Relaxed structures from a DFT study of an N vacancy near the interface of Si3N4 on the polar faces of GaN

They can include metastable forms and reference structures, such as a clean host or a free molecule. Learned potentials proposed many of the starting structures, and made any amorphous part.

A periodic cell (Ga75H21N145Si50, net moment 1 μB), relaxed in r2SCAN:
291
Lattice="11.4786 0 0 -0.4415 11.4701 0 -0.2932 -0.2245 23.9293" pbc="T T T"
H 7.278 10.305 0.024
N 10.157 1.212 0.413
N 0.067 6.599 0.538
N 0.792 3.48 0.7
N 9.208 4.411 0.688
N 1.737 0.449 0.77
N 7.027 1.972 0.802
N 6.189 5.013 0.777
N 3.091 5.772 0.84
N 2.198 8.852 0.819
N 10.574 9.634 0.768
N 4.327 11.086 0.805
N 3.953 2.723 0.903
N 8.342 7.371 0.929
N 5.289 8.078 0.902
N 7.435 10.404 1.015
Ga 8.774 2.496 1.243
Ga 0.417 1.651 1.316
Ga 1.816 7.021 1.349
Ga 10.177 7.833 1.339
Ga 9.252 10.962 1.308
Ga 2.598 4.065 1.382
Ga 11.01 4.826 1.367
Ga 4.78 6.26 1.418
Ga 0.881 10.196 1.35
Ga 6.555 0.281 1.454
Ga 3.411 0.912 1.453
Ga 5.782 3.206 1.46
Ga 7.899 5.582 1.48
Ga 3.942 9.332 1.502
Ga 7.022 8.615 1.562
N 0.379 1.727 3.303
N 8.825 2.501 3.266
N 11.006 4.812 3.297
N 1.72 7.087 3.334
N 10.138 7.843 3.301
N 0.844 10.13 3.33
N 9.243 10.931 3.289
N 6.557 0.2 3.405
N 3.494 0.948 3.401
N 5.698 3.27 3.401
N 2.586 3.995 3.354
N 7.91 5.555 3.393
N 4.838 6.313 3.385
N 3.932 9.362 3.417
N 7.025 8.61 3.465
Ga 1.704 0.449 3.98
Ga 10.119 1.231 3.98
Ga 7.047 1.994 3.974
Ga 3.922 2.742 4.007
Ga 0.833 3.495 3.973
Ga 9.248 4.263 3.97
Ga 6.135 5.042 4.035
Ga 3.042 5.793 3.961
Ga -0.024 6.586 3.992
Ga 8.383 7.341 4.019
Ga 2.14 8.86 4.009
Ga 10.561 9.645 3.96
Ga 7.479 10.426 4.005
Ga 5.25 8.08 4.059
Ga 4.365 11.158 4.054
N 10.112 1.22 5.946
N 7.028 1.985 5.939
N 0.828 3.504 5.934
N 9.237 4.272 5.924
N 3.037 5.799 5.932
N -0.049 6.575 5.943
N 10.549 9.646 5.923
N 1.704 0.455 5.952
N 3.918 2.745 5.963
N 6.135 5.036 5.97
N 8.363 7.346 5.958
N 5.242 8.094 5.992
N 2.143 8.873 5.959
N 7.471 10.413 5.957
N 4.359 11.159 5.997
Ga 6.576 0.206 6.601
Ga 3.462 0.968 6.613
Ga 0.396 1.729 6.617
Ga 8.784 2.491 6.584
Ga 5.689 3.243 6.588
Ga 2.592 4.02 6.591
Ga 11.001 4.783 6.581
Ga 7.907 5.552 6.562
Ga 4.795 6.298 6.598
Ga 1.728 7.08 6.58
Ga 10.125 7.875 6.592
Ga 7.02 8.623 6.577
Ga 3.907 9.37 6.607
Ga 0.825 10.149 6.614
Ga 9.234 10.908 6.604
N 8.769 2.495 8.537
N 5.676 3.236 8.54
N 11.004 4.788 8.534
N 7.891 5.564 8.499
N 4.795 6.287 8.544
N 1.726 7.087 8.525
N 10.12 7.903 8.543
N 7.005 8.626 8.52
N 3.899 9.356 8.547
N 6.556 0.193 8.561
N 3.455 0.968 8.57
N 0.398 1.727 8.591
N 2.586 4.017 8.551
N 0.826 10.148 8.586
N 9.224 10.907 8.566
Ga 9.216 4.299 9.126
Ga -0.045 6.599 9.133
Ga 8.344 7.354 9.117
Ga 5.24 8.081 9.138
Ga 10.095 1.226 9.194
Ga 7.001 1.978 9.188
Ga 3.906 2.751 9.214
Ga 0.842 3.513 9.238
Ga 6.137 5.016 9.154
Ga 3.019 5.798 9.196
Ga 2.141 8.857 9.217
Ga 7.451 10.396 9.188
Ga 4.325 11.141 9.173
Ga 1.716 0.442 9.278
Ga 10.555 9.679 9.28
N 9.2 4.34 11.049
N 8.345 7.378 11.033
N 10.065 1.242 11.135
N 6.143 4.984 11.106
N 3.004 5.8 11.143
N -0.059 6.635 11.054
N 5.244 8.045 11.075
N 4.277 11.093 11.11
N 6.993 1.959 11.158
N 3.898 2.757 11.17
N 0.829 3.526 11.237
N 2.144 8.832 11.175
N 7.428 10.394 11.157
N 1.72 0.428 11.261
N 10.555 9.743 11.314
Ga 6.474 0.154 11.721
Ga 8.774 2.564 11.697
Ga 10.962 4.867 11.652
Ga 7.872 5.623 11.712
Ga 4.797 6.248 11.705
Ga 10.091 7.898 11.73
Ga 6.995 8.586 11.702
Ga 3.93 9.281 11.748
Ga 5.669 3.218 11.779
Ga 1.674 7.051 11.815
Ga 3.491 0.964 11.861
Ga 0.353 1.71 11.851
Ga 2.603 4.05 11.926
Ga 9.125 10.999 11.868
Ga 0.928 10.105 12.008
H 3.761 1.123 13.446
H 0.212 1.512 13.388
N 6.084 -0.013 13.553
N 8.932 2.95 13.55
N 10.785 5.201 13.583
N 8.072 5.776 13.629
N 5.001 6.095 13.604
N 9.984 7.822 13.628
N 6.968 8.279 13.592
N 1.391 7.13 13.735
N 4.045 8.678 13.741
N 2.942 4.262 13.804
N 9.006 -0.009 13.936
N 5.564 3.13 13.871
H -0.024 4.537 14.005
N 1.555 9.821 13.959
H 6.536 3.374 14.101
Si 9.14 4.573 14.08
Si 8.387 7.419 14.148
H 4.254 9.615 14.121
Si 5.479 7.606 14.194
Si -0.229 6.839 14.261
H 0.433 2.653 14.445
Si 4.544 4.643 14.363
Si 2.369 8.339 14.483
H 9.305 10.965 14.484
Si 5.57 1.319 14.579
Si 6.941 11.169 14.626
Si 8.813 1.712 14.71
N 0.535 3.395 15.143
N 7.234 1.369 15.282
Si 2.159 3.895 15.269
Si 0.88 10.596 15.255
N 1.499 0.803 15.53
N 9.195 4.329 15.748
N 10.652 10.636 15.671
N 4.627 0.448 15.915
N 10.078 1.834 15.904
N 3.337 2.724 15.868
N 5.667 7.644 15.905
N 8.448 7.855 15.856
N 6.569 10.171 15.939
N -0.398 6.791 16.01
N 4.687 4.819 16.099
Si 10.603 3.455 16.169
N 2.779 8.046 16.171
Si -0.131 0.795 16.279
Si 2.993 1.165 16.316
H 9.038 5.12 16.358
N 1.939 5.253 16.388
Si 7.013 8.579 16.444
Si 9.791 7.584 16.89
Si 4.346 7.923 16.901
N 1.269 10.024 16.899
Si 5.241 10.857 16.928
Si 4.506 3.332 16.994
H 6.385 2.048 17.09
Si 0.494 5.757 17.148
Si 3.422 5.382 17.212
Si -0.384 10.19 17.294
N 4.224 9.568 17.543
N 11.074 4.205 17.607
Si 2.488 9.173 17.624
N 5.652 2.35 17.738
H 6.806 6.049 17.827
N 10.284 8.909 17.935
N -0.171 0.305 18.001
N 2.565 1.325 17.979
N 9.394 6.434 18.082
N 4.033 6.694 18.101
N 6.792 0.11 18.194
N 3.456 3.987 18.213
N 7.045 8.751 18.156
H 1.926 0.627 18.337
H 8.701 2.164 18.62
N 0.607 6.756 18.585
Si 7.92 6.001 18.786
Si 7.32 10.346 18.879
Si 2.666 2.707 18.987
Si 10.049 3.886 19.034
N 9.614 2.207 19.065
Si 5.853 1.272 19.178
N 8.355 4.436 19.322
Si 10.295 0.67 19.389
Si 10.567 6.508 19.364
N 2.078 8.886 19.37
N 8.928 10.65 19.47
Si 10.082 9.29 19.634
Si 6.47 8.113 19.726
Si 4.26 6.269 19.822
N 4.899 -0.07 19.987
Si 1.597 7.284 19.951
N 3.849 2.3 20.141
N 1.327 3.021 20.061
N 5.428 4.913 20.14
N 10.93 4.97 20.059
N 7.494 6.865 20.243
N 2.552 5.863 20.28
N 9.902 7.762 20.317
N 4.862 7.909 20.282
N 6.591 9.745 20.318
N 6.422 2.479 20.369
Si 7.131 4.045 20.429
Si 1.129 4.662 20.612
N -0.068 9.908 20.593
Si 1.667 10.114 20.645
N 2.061 0.4 20.738
Si 4.933 3.385 20.753
Si 4.732 9.724 20.814
Si 3.732 0.768 20.878
N 10.848 0.895 21.093
H -0.458 10.717 21.097
Si 0.942 1.673 21.197
Si 8.697 7.363 21.468
N 0.705 7.335 21.575
H 0.135 8.181 21.55
N 3.098 9.893 21.716
Si 7.217 10.06 21.917
N 8.27 0.257 22.154
N 7.374 4.363 22.155
N 0.76 4.737 22.31
N 8.194 8.735 22.313
N 4.675 3.676 22.426
N 9.564 6.023 22.367
N 5.5 10.082 22.421
H 7.464 0.789 22.501
N 4.178 0.952 22.525
Si 9.696 1.239 22.461
N 9.956 3.014 22.47
H 5.533 6.192 22.59
Si -0.143 6.182 22.654
Si 8.948 4.409 22.837
Si 0.251 3.202 22.883
Si 5.864 4.799 22.956
Si 4.059 10.807 22.989
Si 3.679 2.469 23.114
H 1.978 8.626 23.727
H 10.201 9.395 23.676
H 7.986 7.296 23.847
H 5.032 7.915 23.812

A periodic cell (Ga75H21N145Si50, net moment 1 μB), relaxed in r2SCAN:
291
Lattice="11.4786 0 0 -0.4415 11.4701 0 -0.2932 -0.2245 23.9293" pbc="T T T"
H 7.361 10.321 0.016
N 10.21 1.257 0.385
N 0.055 6.602 0.511
N 9.255 4.402 0.658
N 2.968 5.527 0.725
N 1.789 0.437 0.784
N 7.07 1.953 0.8
N 1.036 3.595 0.827
N 6.188 5.005 0.788
N 2.211 8.794 0.808
N 10.589 9.638 0.752
N 4.338 11.076 0.801
N 8.345 7.359 0.913
N 5.261 8.034 0.875
N 4.03 2.683 1.008
N 7.467 10.391 1.015
Ga 0.485 1.715 1.181
Ga 8.829 2.492 1.174
Ga 11.052 4.797 1.325
Ga 4.75 6.203 1.349
Ga 1.78 6.974 1.337
Ga 10.173 7.837 1.323
Ga 0.893 10.188 1.34
Ga 9.29 11.002 1.288
Ga 6.584 0.266 1.436
Ga 3.456 0.876 1.494
Ga 5.853 3.176 1.476
Ga 7.934 5.563 1.456
Ga 7.024 8.598 1.531
Ga 3.949 9.322 1.483
Ga 2.743 3.904 1.799
N 8.851 2.495 3.247
N 0.417 1.739 3.259
N 11.026 4.798 3.287
N 4.802 6.282 3.32
N 1.75 7.047 3.306
N 10.156 7.835 3.288
N 0.862 10.116 3.321
N 9.267 10.928 3.278
N 6.574 0.185 3.396
N 3.52 0.932 3.44
N 5.731 3.252 3.424
N 7.919 5.546 3.377
N 7.03 8.594 3.44
N 3.943 9.346 3.4
N 2.647 3.98 3.624
Ga 10.154 1.234 3.948
Ga 10.575 9.639 3.949
Ga 1.711 0.449 3.971
Ga 7.094 1.975 3.97
Ga 0.81 3.473 4.022
Ga 9.261 4.251 3.955
Ga 6.145 5.033 4.017
Ga -0.018 6.566 3.98
Ga 8.395 7.331 4.001
Ga 5.259 8.06 4.027
Ga 2.153 8.848 3.994
Ga 7.5 10.414 3.986
Ga 4.009 2.678 4.122
Ga 3.064 5.819 4.068
Ga 4.393 11.132 4.061
N 10.134 1.213 5.931
N 7.05 1.973 5.941
N 9.249 4.267 5.917
N -0.032 6.568 5.934
N 8.376 7.338 5.942
N 2.155 8.86 5.945
N 10.563 9.637 5.913
N 7.486 10.402 5.942
N 1.718 0.448 5.951
N 3.953 2.719 6.041
N 0.833 3.494 5.971
N 6.141 5.035 5.958
N 3.053 5.807 5.995
N 5.255 8.074 5.965
N 4.378 11.14 6.002
Ga 6.596 0.195 6.601
Ga 3.475 0.937 6.639
Ga 0.406 1.713 6.631
Ga 8.808 2.481 6.579
Ga 5.728 3.238 6.613
Ga 2.605 4.005 6.614
Ga 11.005 4.781 6.591
Ga 7.92 5.546 6.553
Ga 4.823 6.295 6.624
Ga 1.728 7.084 6.606
Ga 10.136 7.869 6.583
Ga 7.032 8.616 6.563
Ga 3.922 9.351 6.601
Ga 0.836 10.142 6.608
Ga 9.248 10.903 6.591
N 8.784 2.49 8.534
N 11.012 4.787 8.541
N 7.9 5.56 8.492
N 1.73 7.085 8.54
N 10.128 7.898 8.535
N 7.012 8.621 8.508
N 3.909 9.346 8.541
N 6.568 0.187 8.561
N 3.464 0.955 8.587
N 0.408 1.719 8.601
N 5.696 3.234 8.557
N 2.596 4.011 8.568
N 4.81 6.283 8.56
N 0.836 10.142 8.581
N 9.234 10.903 8.557
Ga 9.224 4.295 9.127
Ga -0.042 6.597 9.143
Ga 8.352 7.35 9.113
Ga 5.252 8.079 9.145
Ga 10.105 1.219 9.198
Ga 7.018 1.971 9.194
Ga 3.919 2.743 9.223
Ga 0.849 3.508 9.247
Ga 6.153 5.013 9.169
Ga 3.028 5.795 9.206
Ga 2.15 8.856 9.224
Ga 7.463 10.39 9.185
Ga 4.339 11.13 9.179
Ga 1.723 0.433 9.288
Ga 10.563 9.674 9.276
N 9.205 4.339 11.049
N 8.349 7.377 11.028
N 10.07 1.24 11.138
N 6.151 4.984 11.116
N 3.01 5.8 11.149
N -0.057 6.633 11.06
N 5.249 8.045 11.076
N 4.285 11.089 11.113
N 7.001 1.958 11.161
N 3.905 2.755 11.177
N 0.833 3.525 11.241
N 2.15 8.832 11.177
N 7.434 10.392 11.155
N 1.723 0.425 11.265
N 10.56 9.741 11.31
Ga 6.481 0.154 11.724
Ga 8.781 2.564 11.7
Ga 10.965 4.865 11.659
Ga 7.88 5.624 11.717
Ga 4.803 6.248 11.71
Ga 10.093 7.898 11.732
Ga 7.001 8.585 11.702
Ga 5.676 3.216 11.785
Ga 1.678 7.05 11.82
Ga 3.935 9.28 11.754
Ga 3.495 0.961 11.867
Ga 0.358 1.708 11.856
Ga 2.607 4.049 11.931
Ga 9.13 10.998 11.871
Ga 0.932 10.103 12.012
H 3.745 1.119 13.447
H 0.216 1.52 13.393
N 8.935 2.956 13.549
N 6.088 0.002 13.555
N 10.785 5.202 13.588
N 8.075 5.779 13.633
N 5.002 6.1 13.606
N 9.983 7.825 13.628
N 6.968 8.282 13.589
N 1.389 7.135 13.737
N 4.046 8.683 13.738
N 2.935 4.276 13.807
N 9.008 -0.004 13.935
N 5.565 3.138 13.876
H -0.026 4.539 14.016
N 1.56 9.825 13.954
H 6.534 3.389 14.106
Si 9.141 4.576 14.086
Si 8.385 7.425 14.15
H 4.254 9.619 14.122
Si 5.479 7.611 14.194
Si -0.231 6.842 14.265
Si 4.539 4.651 14.368
H 0.427 2.663 14.466
Si 2.369 8.344 14.481
H 9.309 10.972 14.486
Si 5.582 1.333 14.586
Si 6.943 11.179 14.629
Si 8.819 1.719 14.71
N 0.531 3.404 15.163
Si 0.883 10.604 15.249
N 7.241 1.38 15.287
Si 2.154 3.911 15.276
N 1.507 0.81 15.522
N 10.655 10.643 15.654
N 9.187 4.328 15.753
N 4.632 0.468 15.914
N 10.082 1.838 15.9
N 3.341 2.743 15.864
N 5.664 7.658 15.903
N 8.441 7.867 15.854
N 6.565 10.184 15.94
N -0.41 6.791 16.011
N 4.682 4.836 16.101
Si 10.595 3.46 16.19
N 2.781 8.053 16.166
Si -0.126 0.801 16.273
Si 2.997 1.185 16.306
H 9.022 5.117 16.365
N 1.926 5.266 16.396
Si 7.008 8.592 16.445
Si 9.78 7.585 16.889
Si 4.347 7.937 16.902
N 1.262 10.027 16.89
Si 5.237 10.874 16.931
Si 4.503 3.35 17.003
H 6.379 2.065 17.102
Si 3.415 5.402 17.211
Si 0.473 5.756 17.157
Si -0.392 10.192 17.282
N 4.214 9.586 17.543
N 11.051 4.217 17.63
Si 2.48 9.174 17.613
N 5.653 2.372 17.753
H 6.786 6.04 17.796
N 10.274 8.913 17.925
N -0.178 0.306 17.984
N 2.578 1.358 17.966
N 9.37 6.436 18.076
N 4.03 6.712 18.1
N 6.785 0.124 18.198
N 3.449 4.008 18.209
N 7.021 8.764 18.153
H 2.015 0.622 18.367
H 8.712 2.162 18.486
N 0.573 6.756 18.59
Si 7.888 6.002 18.77
Si 7.304 10.353 18.884
N 9.586 2.203 19.002
Si 2.649 2.738 18.981
Si 10.009 3.882 19.067
Si 5.879 1.294 19.193
N 8.323 4.448 19.334
N 2.063 8.873 19.348
Si 10.276 0.684 19.355
Si 10.531 6.518 19.368
N 8.914 10.658 19.452
Si 10.057 9.297 19.624
Si 6.43 8.125 19.721
Si 4.232 6.283 19.826
Si 1.569 7.282 19.945
N 4.906 0.001 20.02
N 1.266 3.027 20.022
N 10.895 4.983 20.087
N 3.762 2.367 20.207
N 5.376 4.933 20.164
N 7.452 6.873 20.214
N 2.526 5.868 20.268
N 9.853 7.774 20.309
N 4.825 7.932 20.289
N 6.559 9.753 20.317
N 6.391 2.51 20.393
Si 7.111 4.079 20.467
N 2.052 0.369 20.551
Si 1.074 4.65 20.596
N -0.092 9.902 20.586
Si 1.646 10.104 20.589
Si 4.905 3.402 20.782
Si 4.706 9.763 20.816
Si 3.681 0.805 20.869
N 10.845 0.916 21.05
Si 0.946 1.611 21.083
H -0.474 10.726 21.075
Si 8.645 7.35 21.456
H 0.109 8.229 21.516
N 0.662 7.372 21.556
N 3.06 9.93 21.695
Si 7.176 10.054 21.924
N 8.274 0.196 22.155
N 9.493 2.947 22.203
N 7.285 4.546 22.154
N 0.806 4.828 22.3
N 9.529 6.026 22.346
N 8.113 8.697 22.322
H 7.462 0.782 22.376
Si 9.632 1.32 22.369
N 5.447 10.144 22.415
N 4.685 3.658 22.467
N 3.947 1.006 22.563
Si -0.211 6.213 22.614
H 5.305 6.209 22.67
Si 8.891 4.367 22.775
Si 5.807 4.846 22.961
Si 3.991 10.861 22.978
Si 3.597 2.568 23.204
Si 1.741 4.034 23.441
H 1.977 8.585 23.714
H 10.225 9.405 23.66
H 7.998 7.288 23.829
H 5.014 7.899 23.787

A periodic cell (Ga75H21N145Si50, charge +1), relaxed in r2SCAN:
291
Lattice="11.4786 0 0 -0.4415 11.4701 0 -0.2932 -0.2245 23.9293" pbc="T T T"
H 7.196 10.405 0.009
N 10.08 1.23 0.383
N 0.065 6.595 0.539
N 6.679 2.064 0.63
N 0.8 3.474 0.674
N 9.19 4.421 0.664
N 1.703 0.461 0.754
N 6.215 5.066 0.812
N 3.105 5.777 0.821
N 2.168 8.842 0.822
N 10.551 9.657 0.757
N 4.281 11.046 0.803
N 4.058 2.697 0.908
N 8.339 7.421 0.918
N 5.276 8.104 0.897
N 7.383 10.476 0.998
Ga 8.676 2.527 1.129
Ga 0.382 1.662 1.302
Ga 2.654 4.032 1.276
Ga 10.181 7.851 1.334
Ga 0.862 10.203 1.346
Ga 9.22 10.973 1.3
Ga 3.375 0.928 1.436
Ga 11.018 4.82 1.356
Ga 4.775 6.301 1.417
Ga 1.809 7.003 1.355
Ga 6.452 0.284 1.465
Ga 7.923 5.639 1.489
Ga 7.005 8.659 1.547
Ga 3.901 9.312 1.526
Ga 5.72 3.403 1.712
N 8.731 2.497 3.156
N 0.34 1.736 3.281
N 2.584 3.987 3.294
N 10.983 4.807 3.28
N 1.706 7.08 3.331
N 10.128 7.853 3.293
N 0.823 10.134 3.322
N 9.213 10.937 3.272
N 6.52 0.236 3.387
N 3.462 0.954 3.392
N 7.901 5.579 3.396
N 4.827 6.326 3.385
N 3.908 9.367 3.429
N 7.005 8.631 3.45
N 5.688 3.307 3.55
Ga 10.075 1.245 3.94
Ga 0.829 3.502 3.947
Ga 9.22 4.261 3.94
Ga 1.671 0.453 3.977
Ga 7.026 1.992 4.033
Ga 3.867 2.739 4.039
Ga 3.029 5.782 3.951
Ga -0.042 6.586 3.988
Ga 8.375 7.369 4.021
Ga 2.113 8.858 4.016
Ga 10.542 9.656 3.957
Ga 7.452 10.441 4.001
Ga 6.136 5.11 4.101
Ga 5.233 8.095 4.068
Ga 4.324 11.167 4.062
N 1.682 0.46 5.943
N 10.083 1.234 5.909
N 0.817 3.509 5.909
N 9.216 4.266 5.895
N 3.025 5.797 5.922
N -0.067 6.577 5.934
N 10.528 9.655 5.914
N 7.446 10.423 5.946
N 7.013 1.985 5.964
N 3.895 2.747 5.979
N 6.125 5.057 6.01
N 8.348 7.357 5.954
N 5.227 8.102 5.994
N 2.123 8.875 5.959
N 4.34 11.167 5.996
Ga 6.554 0.204 6.62
Ga 3.438 0.969 6.626
Ga 0.374 1.737 6.601
Ga 8.773 2.497 6.596
Ga 5.667 3.254 6.603
Ga 2.57 4.027 6.602
Ga 10.985 4.782 6.566
Ga 7.907 5.562 6.573
Ga 4.772 6.312 6.617
Ga 1.711 7.079 6.579
Ga 10.112 7.883 6.592
Ga 7.004 8.631 6.583
Ga 3.887 9.375 6.612
Ga 0.805 10.154 6.616
Ga 9.214 10.92 6.594
N 8.759 2.498 8.539
N 5.663 3.238 8.547
N 10.991 4.788 8.52
N 7.887 5.567 8.502
N 1.716 7.086 8.521
N 10.111 7.907 8.539
N 6.994 8.63 8.52
N 3.887 9.359 8.547
N 6.542 0.194 8.569
N 3.441 0.968 8.574
N 0.383 1.729 8.575
N 2.572 4.02 8.555
N 4.78 6.292 8.555
N 0.813 10.15 8.582
N 9.21 10.913 8.554
Ga 9.21 4.301 9.132
Ga -0.056 6.598 9.13
Ga 8.336 7.358 9.122
Ga 5.229 8.086 9.147
Ga 10.086 1.227 9.196
Ga 6.989 1.98 9.195
Ga 3.892 2.752 9.223
Ga 0.828 3.513 9.238
Ga 6.128 5.021 9.159
Ga 3.006 5.8 9.207
Ga 2.128 8.858 9.218
Ga 7.442 10.399 9.194
Ga 4.31 11.141 9.185
Ga 1.7 0.445 9.278
Ga 10.542 9.682 9.278
N -0.064 6.632 11.05
N 8.34 7.378 11.034
N 10.06 1.24 11.134
N 9.197 4.337 11.051
N 6.138 4.983 11.109
N 5.238 8.044 11.08
N 4.27 11.092 11.118
N 6.988 1.958 11.161
N 3.891 2.755 11.175
N 0.823 3.523 11.235
N 2.998 5.797 11.15
N 2.139 8.831 11.174
N 7.423 10.393 11.159
N 1.712 0.427 11.258
N 10.548 9.742 11.31
Ga 6.468 0.153 11.726
Ga 8.77 2.562 11.7
Ga 10.958 4.866 11.653
Ga 7.868 5.622 11.713
Ga 4.792 6.245 11.711
Ga 10.088 7.896 11.729
Ga 6.991 8.585 11.706
Ga 5.663 3.216 11.783
Ga 1.669 7.05 11.816
Ga 3.923 9.279 11.754
Ga 3.482 0.962 11.869
Ga 0.347 1.708 11.853
Ga 2.599 4.047 11.933
Ga 9.121 10.998 11.87
Ga 0.923 10.104 12.006
H 0.211 1.508 13.391
H 3.745 1.115 13.45
N 6.087 -0.015 13.559
N 8.934 2.944 13.552
N 10.788 5.195 13.583
N 8.075 5.77 13.629
N 5.002 6.087 13.609
N 9.989 7.816 13.627
N 6.97 8.274 13.595
N 1.395 7.126 13.737
N 4.048 8.671 13.745
N 2.949 4.248 13.813
N 9.011 -0.014 13.937
N 5.57 3.122 13.877
H -0.018 4.533 14.002
N 1.564 9.819 13.958
H 6.543 3.366 14.101
Si 9.143 4.567 14.079
Si 8.391 7.413 14.144
H 4.259 9.609 14.124
Si 5.482 7.598 14.196
Si -0.224 6.833 14.259
H 0.439 2.653 14.445
Si 4.551 4.633 14.37
Si 2.374 8.334 14.485
H 9.312 10.96 14.482
Si 5.581 1.316 14.589
Si 6.947 11.162 14.628
Si 8.819 1.706 14.713
N 0.543 3.39 15.148
N 7.242 1.361 15.293
Si 2.168 3.881 15.278
Si 0.896 10.601 15.254
N 1.517 0.806 15.546
N 9.198 4.325 15.748
N 10.667 10.639 15.666
N 4.639 0.442 15.927
N 10.084 1.83 15.909
N 3.349 2.716 15.889
N 5.674 7.633 15.908
N 8.457 7.847 15.853
N 6.577 10.16 15.941
N -0.388 6.782 16.009
N 4.7 4.807 16.109
Si 10.608 3.453 16.166
N 2.788 8.039 16.178
Si -0.118 0.797 16.277
Si 3.01 1.157 16.338
H 9.043 5.118 16.355
N 1.951 5.238 16.402
Si 7.021 8.567 16.439
Si 9.802 7.579 16.882
Si 4.355 7.91 16.905
N 1.285 10.026 16.898
Si 5.249 10.843 16.927
Si 4.523 3.323 17.008
H 6.394 2.033 17.104
Si 0.503 5.75 17.147
Si 3.435 5.365 17.221
Si -0.369 10.189 17.285
N 11.075 4.202 17.608
Si 2.499 9.168 17.621
N 4.238 9.556 17.554
N 5.67 2.342 17.76
H 6.799 6.051 17.846
N 10.303 8.904 17.924
N -0.154 0.305 18
N 2.607 1.309 18.015
N 9.4 6.434 18.08
N 4.046 6.678 18.109
N 6.807 0.092 18.195
N 3.482 3.977 18.236
N 7.059 8.734 18.154
H 1.95 0.62 18.357
H 8.741 2.152 18.533
N 0.617 6.749 18.587
Si 7.93 6.001 18.786
Si 7.337 10.328 18.871
Si 2.688 2.702 19.014
Si 10.049 3.881 19.028
N 9.608 2.199 19.065
Si 5.887 1.248 19.178
N 8.348 4.429 19.311
Si 10.301 0.665 19.372
Si 10.575 6.505 19.358
N 2.093 8.883 19.371
N 8.943 10.64 19.453
Si 10.101 9.29 19.617
Si 6.48 8.098 19.718
Si 4.258 6.25 19.826
Si 1.608 7.283 19.95
N 4.909 -0.059 20.009
N 1.313 3.012 20.047
N 10.924 4.966 20.059
N 3.811 2.332 20.243
N 5.415 4.89 20.21
N 2.553 5.854 20.283
N 7.509 6.86 20.252
N 9.922 7.767 20.311
N 4.873 7.889 20.279
N 6.599 9.733 20.313
N 6.442 2.451 20.394
Si 7.132 4.044 20.424
Si 1.125 4.657 20.597
N -0.048 9.919 20.572
Si 1.683 10.111 20.649
N 2.097 0.397 20.826
Si 4.951 3.354 20.826
Si 4.745 9.697 20.799
Si 3.766 0.789 20.94
N 10.851 0.9 21.083
H -0.447 10.711 21.093
Si 0.943 1.666 21.182
Si 8.722 7.372 21.462
H 0.147 8.185 21.55
N 0.723 7.343 21.579
N 3.109 9.856 21.718
H 7.451 0.865 21.881
Si 7.225 10.034 21.914
N 8.252 0.259 22.085
N 7.417 4.39 22.144
N 0.771 4.736 22.302
N 8.232 8.742 22.32
Si 9.674 1.243 22.422
N 9.592 6.041 22.365
N 5.517 9.987 22.428
N 9.962 3.018 22.451
N 4.866 3.556 22.53
N 4.327 0.872 22.561
H 5.511 6.184 22.598
Si -0.119 6.191 22.651
Si 8.98 4.436 22.812
Si 0.247 3.205 22.863
Si 5.929 4.822 22.972
Si 4.072 10.693 22.989
Si 4.834 2.159 23.49
H 1.957 8.61 23.731
H 10.175 9.409 23.666
H 7.991 7.349 23.834
H 5.008 7.95 23.807
